Relaxed structures: Im-3m Ta(110) on P63/mmc Dy(10-11)

6 cells of Ta(110) on 2 of Dy(10-11), with [001] along [2-1-1-3]; the film is strained by +2.6% and −2.1% in the plane and −0.3% along its normal. The learned potential PET-MAD placed the film on the substrate, for up to three pairs of terminations. DFT then relaxed up to 6 Å on each side of the interface, with the rest of the substrate held and the rest of the film rigid, and the same atoms of each slab alone.

The interface (Dy20Ta30), relaxed in r2SCAN+rVV10:
50
Lattice="1.8099 6.3858 0 -7.2398 0 0 0 0 38.4" pbc="T T F"
Dy -3.617 1 7.635
Dy 0.003 1 7.635
Dy -3.623 4.435 8.079
Dy -0.003 4.435 8.079
Dy -5.43 2.484 10.254
Dy -1.811 2.484 10.254
Dy -5.431 5.921 10.733
Dy -1.811 5.921 10.733
Dy -3.62 4.006 13.078
Dy 0 4.006 13.078
Dy -5.43 1.07 13.533
Dy -1.81 1.07 13.533
Dy -5.442 5.566 15.838
Dy -1.817 5.57 15.839
Dy -3.618 2.577 16.216
Dy 0.007 2.584 16.202
Dy -5.359 0.605 18.74
Dy -1.884 0.688 18.699
Dy -5.267 4.109 18.938
Dy -1.703 4.109 18.935
Ta -0.278 0.669 21.471
Ta 0.52 3.834 21.547
Ta -3.914 4.965 21.48
Ta -1.236 5.972 21.467
Ta -4.833 1.769 21.557
Ta -2.18 2.744 21.564
Ta -5.31 0.135 23.793
Ta -2.582 1.183 23.792
Ta 0.121 2.245 23.79
Ta -4.417 3.326 23.796
Ta -1.683 4.386 23.792
Ta 1.03 5.457 23.789
Ta -0.329 0.66 26.116
Ta -4.854 1.724 26.116
Ta -2.139 2.789 26.116
Ta 0.576 3.853 26.116
Ta -3.948 4.917 26.116
Ta -1.234 5.982 26.116
Ta -5.306 0.127 28.473
Ta -2.591 1.191 28.473
Ta 0.124 2.256 28.473
Ta -4.401 3.32 28.473
Ta -1.686 4.384 28.473
Ta 1.029 5.448 28.473
Ta -0.327 0.656 30.67
Ta -4.851 1.72 30.67
Ta -2.137 2.785 30.67
Ta 0.578 3.849 30.67
Ta -3.946 4.913 30.67
Ta -1.232 5.978 30.67

The slab of P63/mmc Dy(10-11) alone (Dy20), relaxed in r2SCAN+rVV10:
20
Lattice="1.8099 6.3858 0 -7.2398 0 0 0 0 25.6" pbc="T T F"
Dy -3.617 1 7.128
Dy 0.003 1 7.128
Dy -3.623 4.435 7.573
Dy -0.003 4.435 7.573
Dy -5.43 2.484 9.748
Dy -1.811 2.484 9.748
Dy -5.431 5.921 10.227
Dy -1.811 5.921 10.227
Dy -3.62 4.006 12.572
Dy 0 4.006 12.572
Dy -5.43 1.07 13.027
Dy -1.81 1.07 13.027
Dy -1.821 5.55 15.286
Dy -5.44 5.551 15.285
Dy -3.62 2.608 15.758
Dy 0 2.608 15.759
Dy -5.435 0.633 17.899
Dy -1.816 0.633 17.897
Dy -5.441 4.139 18.345
Dy -1.821 4.138 18.346

The strained slab of Im-3m Ta(110) alone (Ta30), relaxed in r2SCAN+rVV10:
30
Lattice="1.8099 6.3858 0 -7.2398 0 0 0 0 22.4" pbc="T T F"
Ta -0.309 0.639 6.642
Ta -4.834 1.704 6.642
Ta -2.119 2.768 6.642
Ta 0.596 3.832 6.642
Ta -3.929 4.897 6.642
Ta -1.214 5.961 6.642
Ta -5.285 0.107 8.869
Ta -2.57 1.171 8.869
Ta 0.145 2.236 8.869
Ta -4.38 3.3 8.869
Ta -1.665 4.364 8.869
Ta 1.05 5.428 8.869
Ta -0.308 0.639 11.197
Ta -4.833 1.703 11.197
Ta -2.118 2.767 11.197
Ta 0.597 3.832 11.197
Ta -3.928 4.896 11.197
Ta -1.213 5.96 11.197
Ta -5.285 0.106 13.555
Ta -2.571 1.17 13.555
Ta 0.144 2.234 13.555
Ta -4.381 3.298 13.555
Ta -1.666 4.363 13.555
Ta 1.049 5.427 13.555
Ta -0.306 0.635 15.752
Ta -4.831 1.699 15.752
Ta -2.116 2.763 15.752
Ta 0.599 3.828 15.752
Ta -3.926 4.892 15.752
Ta -1.211 5.956 15.752
